Relaxed surfaces of SbVO5 (Pnma)

Miller indices refer to the conventional cell with roughly a = 7.4 Å, b = 6.8 Å, c = 7.8 Å. A slab's termination, or an adsorbate's site, needn't be the most stable one. Unless it was free, the lattice is the bulk crystal's, which may come from another functional.

A (010) slab with H2O added as an adsorbate (2 H, 41 O, 8 Sb and 8 V atoms), relaxed in r2SCAN+rVV10+U with the first 16 atoms held:
59
Lattice="7.3093 0 0 0 7.6836 0 0 0 27.5058" pbc="T T F"
O 4.505 1.895 5.997
O 0.721 1.928 6.087
O 2.271 7.551 6.94
O 3.143 3.984 7.116
V 4.507 2.844 7.246
O 5.918 3.911 7.183
V 0.918 0.977 7.32
O 0.88 5.172 7.272
O 4.573 6.345 7.35
O 6.844 7.575 7.506
Sb 2.713 5.796 7.556
Sb 6.378 5.709 7.673
O 4.391 1.869 8.715
O 1.129 1.934 8.789
O 2.641 5.967 9.475
O 6.387 5.521 9.587
O 6.382 2.498 10.544
Sb 0.91 1.932 10.706
Sb 4.548 1.925 10.653
O 1.361 3.875 10.815
O 4.047 3.896 10.773
O 0.427 7.667 10.788
O 5.048 7.666 10.801
V 2.69 4.908 10.863
V 6.394 6.648 10.915
O 2.738 1.366 10.965
O 2.657 5.832 12.281
O 6.477 5.789 12.37
O 0.76 1.984 12.702
O 4.719 1.961 12.665
O 2.251 0.075 14.14
V 4.597 2.849 14.095
O 3.243 3.868 14.097
O 4.572 6.409 14.119
V 0.914 1.11 14.152
O 5.923 3.876 14.272
Sb 2.75 5.827 14.283
O 6.882 0.089 14.358
O 0.918 5.245 14.404
Sb 6.389 5.821 14.376
O 4.504 1.771 15.472
O 1.07 2.2 15.491
O 2.887 5.848 16.219
O 6.204 5.761 16.307
Sb 0.932 2.036 17.425
Sb 4.583 1.966 17.381
O 0.485 0.153 17.466
O 6.4 2.614 17.531
V 2.792 4.926 17.712
V 6.414 6.78 17.727
O 2.761 1.425 17.768
O 1.38 3.878 17.822
O 4.143 3.779 17.863
O 5.075 0.233 18.043
O 2.796 5.901 18.957
O 6.616 5.89 19.017
O 0.808 1.865 19.653
H 1.579 1.337 19.917
H 0.927 2.762 20.001

A (010) slab with H2O added as an adsorbate (2 H, 41 O, 8 Sb and 8 V atoms), relaxed in r2SCAN+rVV10+U with the first 16 atoms held:
59
Lattice="7.3093 0 0 0 7.6836 0 0 0 27.5058" pbc="T T F"
O 4.505 1.895 5.997
O 0.721 1.928 6.087
O 2.271 7.551 6.94
O 3.143 3.984 7.116
V 4.507 2.844 7.246
O 5.918 3.911 7.183
V 0.918 0.977 7.32
O 0.88 5.172 7.272
O 4.573 6.345 7.35
O 6.844 7.575 7.506
Sb 2.713 5.796 7.556
Sb 6.378 5.709 7.673
O 4.391 1.869 8.715
O 1.129 1.934 8.789
O 2.641 5.967 9.475
O 6.387 5.521 9.587
O 6.386 2.506 10.565
Sb 0.909 1.94 10.713
Sb 4.545 1.93 10.664
O 4.07 3.888 10.719
O 5.016 7.677 10.676
O 1.388 3.892 10.883
V 2.731 4.915 10.859
V 6.337 6.658 10.896
O 0.393 7.663 10.881
O 2.729 1.365 10.959
O 2.897 5.9 12.23
O 6.152 5.775 12.328
O 4.704 1.88 12.688
O 0.775 1.983 12.714
O 0.902 5.225 13.926
O 3.222 3.85 13.98
O 2.24 0.032 14.146
V 0.891 1.055 14.123
V 4.554 2.804 14.123
Sb 2.725 5.776 14.214
O 6.857 0.032 14.269
O 5.903 3.819 14.273
Sb 6.392 5.745 14.297
O 4.551 6.313 14.493
O 0.99 2.112 15.5
O 4.338 1.932 15.591
O 2.487 5.647 16.155
O 6.69 5.666 16.211
O 4.937 7.59 17.273
Sb 0.825 1.925 17.412
O 6.324 2.535 17.423
Sb 4.52 1.796 17.566
V 6.332 6.64 17.617
O 2.629 1.363 17.726
V 2.566 4.878 17.702
O 4.141 3.878 17.779
O 0.308 0.145 17.97
O 1.315 3.697 18.049
H 4.912 4.335 18.224
O 5.99 5.605 18.797
O 2.609 5.956 18.839
O 4.758 1.682 19.476
H 4.048 1.147 19.854

A (010) slab with H2O added as an adsorbate (2 H, 41 O, 8 Sb and 8 V atoms), relaxed in r2SCAN+rVV10+U with the first 16 atoms held:
59
Lattice="7.3093 0 0 0 7.6836 0 0 0 27.5058" pbc="T T F"
O 4.505 1.895 5.997
O 0.721 1.928 6.087
O 2.271 7.551 6.94
O 3.143 3.984 7.116
V 4.507 2.844 7.246
O 5.918 3.911 7.183
V 0.918 0.977 7.32
O 0.88 5.172 7.272
O 4.573 6.345 7.35
O 6.844 7.575 7.506
Sb 2.713 5.796 7.556
Sb 6.378 5.709 7.673
O 4.391 1.869 8.715
O 1.129 1.934 8.789
O 2.641 5.967 9.475
O 6.387 5.521 9.587
O 6.39 2.491 10.538
Sb 4.549 1.926 10.649
Sb 0.911 1.928 10.711
O 4.069 3.882 10.684
O 5.027 7.672 10.736
O 1.387 3.879 10.859
V 2.729 4.899 10.852
V 6.349 6.64 10.921
O 0.402 7.653 10.886
O 2.736 1.361 10.966
O 2.886 5.806 12.273
O 6.218 5.765 12.364
O 0.76 2.013 12.707
O 4.72 1.979 12.66
O 2.262 0.036 14.009
V 0.928 1.059 14.096
V 4.594 2.801 14.138
O 0.904 5.194 14.053
O 3.236 3.828 14.151
O 6.896 0.042 14.267
Sb 2.73 5.781 14.268
O 5.923 3.831 14.353
Sb 6.4 5.766 14.364
O 4.561 6.34 14.468
O 4.537 1.651 15.444
O 1.119 2.078 15.503
O 2.465 5.942 16.195
O 6.579 5.813 16.297
O 4.063 3.8 17.095
Sb 4.598 1.939 17.377
Sb 0.973 1.97 17.411
O 6.438 2.567 17.483
V 2.75 4.864 17.56
O 5.065 0.121 17.833
O 2.789 1.405 17.835
V 6.45 6.731 17.784
O 0.502 0.191 17.983
O 1.421 3.746 17.998
O 3.132 5.649 18.879
O 6.37 5.713 19.001
H 5.273 3.499 19.417
O 4.769 2.664 19.493
H 3.91 2.892 19.878

A (010) slab with NH3 added as an adsorbate (3 H, 1 N, 40 O, 8 Sb and 8 V atoms), relaxed in r2SCAN+rVV10+U with the first 16 atoms held:
60
Lattice="7.3093 0 0 0 7.6836 0 0 0 27.5058" pbc="T T F"
O 4.505 1.895 5.997
O 0.721 1.928 6.087
O 2.271 7.551 6.94
O 3.143 3.984 7.116
V 4.507 2.844 7.246
O 5.918 3.911 7.183
V 0.918 0.977 7.32
O 0.88 5.172 7.272
O 4.573 6.345 7.35
O 6.844 7.575 7.506
Sb 2.713 5.796 7.556
Sb 6.378 5.709 7.673
O 4.391 1.869 8.715
O 1.129 1.934 8.789
O 2.641 5.967 9.475
O 6.387 5.521 9.587
O 6.39 2.494 10.535
Sb 4.55 1.926 10.65
Sb 0.911 1.929 10.707
O 4.07 3.884 10.691
O 5.025 7.672 10.729
O 1.389 3.881 10.866
V 2.73 4.903 10.857
V 6.349 6.643 10.92
O 0.402 7.654 10.879
O 2.735 1.364 10.966
O 2.889 5.811 12.279
O 6.217 5.78 12.37
O 0.751 2.001 12.699
O 4.721 1.97 12.661
O 2.262 0.042 14.04
O 0.907 5.2 14.049
V 0.922 1.061 14.094
V 4.604 2.802 14.136
O 3.245 3.829 14.159
O 6.894 0.042 14.291
O 5.93 3.835 14.332
Sb 2.733 5.781 14.274
Sb 6.402 5.768 14.37
O 4.562 6.343 14.481
O 4.569 1.679 15.46
O 1.074 2.124 15.471
O 2.459 5.91 16.201
O 6.583 5.783 16.304
O 4.087 3.827 17.189
Sb 4.599 1.949 17.399
Sb 0.967 1.978 17.377
O 6.447 2.565 17.523
V 2.744 4.871 17.595
O 2.771 1.372 17.715
O 5.07 0.114 17.835
V 6.458 6.731 17.777
O 0.498 0.198 17.968
O 1.437 3.727 18.037
O 3.074 5.71 18.897
O 6.398 5.76 19.031
N 4.67 2.49 19.554
H 5.182 3.373 19.597
H 3.737 2.614 19.936
H 5.158 1.774 20.084

A (010) slab with NH3 added as an adsorbate (3 H, 1 N, 40 O, 8 Sb and 8 V atoms), relaxed in r2SCAN+rVV10+U with the first 16 atoms held:
60
Lattice="7.3093 0 0 0 7.6836 0 0 0 27.5058" pbc="T T F"
O 4.505 1.895 5.997
O 0.721 1.928 6.087
O 2.271 7.551 6.94
O 3.143 3.984 7.116
V 4.507 2.844 7.246
O 5.918 3.911 7.183
V 0.918 0.977 7.32
O 0.88 5.172 7.272
O 4.573 6.345 7.35
O 6.844 7.575 7.506
Sb 2.713 5.796 7.556
Sb 6.378 5.709 7.673
O 4.391 1.869 8.715
O 1.129 1.934 8.789
O 2.641 5.967 9.475
O 6.387 5.521 9.587
O 6.39 2.494 10.538
Sb 4.549 1.928 10.649
Sb 0.911 1.93 10.707
O 4.069 3.884 10.687
O 5.026 7.674 10.728
O 1.389 3.881 10.865
V 2.73 4.903 10.857
V 6.348 6.644 10.919
O 0.401 7.654 10.88
O 2.735 1.364 10.964
O 2.894 5.807 12.281
O 6.211 5.78 12.367
O 0.757 2.001 12.699
O 4.718 1.971 12.661
O 2.263 0.038 14.042
O 0.906 5.203 14.039
V 0.925 1.058 14.093
V 4.605 2.8 14.137
O 3.244 3.824 14.168
O 6.894 0.042 14.279
O 5.932 3.835 14.331
Sb 2.732 5.776 14.277
Sb 6.401 5.768 14.366
O 4.561 6.337 14.489
O 4.581 1.674 15.46
O 1.08 2.119 15.471
O 2.453 5.9 16.205
O 6.589 5.785 16.299
O 4.094 3.819 17.175
Sb 4.608 1.942 17.4
Sb 0.979 1.965 17.377
O 6.459 2.558 17.518
V 2.753 4.86 17.594
O 2.782 1.356 17.714
O 5.081 0.111 17.841
V 6.465 6.722 17.777
O 0.506 0.187 17.965
O 1.457 3.709 18.044
O 3.09 5.687 18.903
O 6.41 5.741 19.026
N 4.66 2.53 19.545
H 5.217 3.386 19.579
H 3.724 2.727 19.887
H 5.086 1.812 20.124

A (010) slab (40 O, 8 Sb and 8 V atoms), relaxed in r2SCAN+rVV10+U with the first 16 atoms held:
56
Lattice="7.3093 0 0 0 7.6836 0 0 0 27.5058" pbc="T T F"
O 4.505 1.895 5.997
O 0.721 1.928 6.087
O 2.271 7.551 6.94
O 3.143 3.984 7.116
V 4.507 2.844 7.246
O 5.918 3.911 7.183
V 0.918 0.977 7.32
O 0.88 5.172 7.272
O 4.573 6.345 7.35
O 6.844 7.575 7.506
Sb 2.713 5.796 7.556
Sb 6.378 5.709 7.673
O 4.391 1.869 8.715
O 1.129 1.934 8.789
O 2.641 5.967 9.475
O 6.387 5.521 9.587
O 6.393 2.498 10.544
Sb 4.551 1.929 10.64
Sb 0.914 1.931 10.715
O 4.067 3.888 10.703
O 5.027 7.676 10.717
O 1.389 3.882 10.874
V 2.727 4.91 10.864
V 6.35 6.648 10.915
O 0.403 7.657 10.877
O 2.738 1.366 10.963
O 2.873 5.824 12.284
O 6.217 5.786 12.364
O 4.727 1.954 12.641
O 0.773 1.988 12.72
O 0.902 5.21 14.042
O 2.245 0.042 14.126
V 0.908 1.071 14.14
V 4.602 2.807 14.094
O 3.239 3.817 14.132
O 6.878 0.048 14.291
O 5.925 3.834 14.297
Sb 2.726 5.775 14.288
Sb 6.396 5.773 14.364
O 4.554 6.345 14.455
O 4.555 1.677 15.419
O 1.004 2.121 15.535
O 2.513 5.784 16.213
O 6.551 5.725 16.289
Sb 4.572 1.871 17.333
Sb 0.929 1.959 17.455
O 4.108 3.74 17.479
O 2.762 1.337 17.741
O 6.377 2.51 17.654
V 2.725 4.825 17.68
O 5.032 0.074 17.83
V 6.445 6.692 17.764
O 0.495 0.149 17.903
O 1.373 3.716 18.061
O 2.937 5.773 18.912
O 6.432 5.74 19.01
